Relaxed crystal structures

CsMgAlF6 (Imma), relaxed in r2SCAN:
{"group": "Imma", "cell": {"a": 7.031, "b": 7.192, "c": 10.046}, "sites": [["Cs", "4e", 0, 0.25, 0.6246], ["Mg", "4a", 0, 0, 0], ["Al", "4c", 0.25, 0.25, 0.25], ["F", "4e", 0, 0.25, 0.9243], ["F", "4e", 0, 0.25, 0.3026], ["F", "16j", 0.2027, 0.0731, 0.1289]]}

KMgAlF6 (P4/nmm), relaxed in r2SCAN:
{"group": "P4/nmm", "origin": 2, "cell": {"a": 5.387, "c": 7.773}, "sites": [["K", "2c", 0.25, 0.25, 0.2308], ["Mg", "2a", 0.75, 0.25, 0], ["Al", "2b", 0.75, 0.25, 0.5], ["F", "4d", 0, 0, 0], ["F", "4e", 0, 0, 0.5], ["F", "4f", 0.75, 0.25, 0.2756]]}

AgMgAlF6 (P4/nmm), relaxed in r2SCAN:
{"group": "P4/nmm", "origin": 2, "cell": {"a": 5.353, "c": 7.635}, "sites": [["Ag", "2c", 0.25, 0.25, 0.2189], ["Mg", "2a", 0.75, 0.25, 0], ["Al", "2b", 0.75, 0.25, 0.5], ["F", "4d", 0, 0, 0], ["F", "4e", 0, 0, 0.5], ["F", "4f", 0.75, 0.25, 0.2714]]}

AgMgAlF6 (P42/mmc), relaxed in r2SCAN:
{"group": "P4_2/mmc", "cell": {"a": 5.365, "c": 7.57}, "sites": [["Ag", "2c", 0, 0.5, 0], ["Mg", "2e", 0, 0, 0.25], ["Al", "2f", 0.5, 0.5, 0.25], ["F", "2a", 0, 0, 0], ["F", "2b", 0.5, 0.5, 0], ["F", "8n", 0.2649, 0.2649, 0.25]]}

AgMgAlF6 (Pmma), relaxed in r2SCAN:
{"group": "Pmma", "cell": {"a": 5.383, "b": 3.759, "c": 10.631}, "sites": [["Ag", "2f", 0.25, 0.5, 0.8831], ["Mg", "2e", 0.25, 0, 0.1406], ["Al", "2e", 0.25, 0, 0.6138], ["F", "2a", 0, 0, 0], ["F", "2c", 0, 0, 0.5], ["F", "4i", 0.9772, 0, 0.2637], ["F", "2f", 0.25, 0.5, 0.1321], ["F", "2f", 0.25, 0.5, 0.6125]]}

AgMgAlF6 (Pmc21), relaxed in r2SCAN:
{"group": "Pmc2_1", "cell": {"a": 3.762, "b": 10.618, "c": 5.371}, "sites": [["Ag", "2b", 0.5, 0.883, 0.25], ["Mg", "2a", 0, 0.141, 0.249], ["Al", "2a", 0, 0.6135, 0.2469], ["F", "2a", 0, 0.9909, 0.0163], ["F", "2a", 0, 0.4895, 0.0163], ["F", "2a", 0, 0.2547, 0.9567], ["F", "2a", 0, 0.2739, 0.5018], ["F", "2b", 0.5, 0.1326, 0.2432], ["F", "2b", 0.5, 0.6122, 0.2498]]}
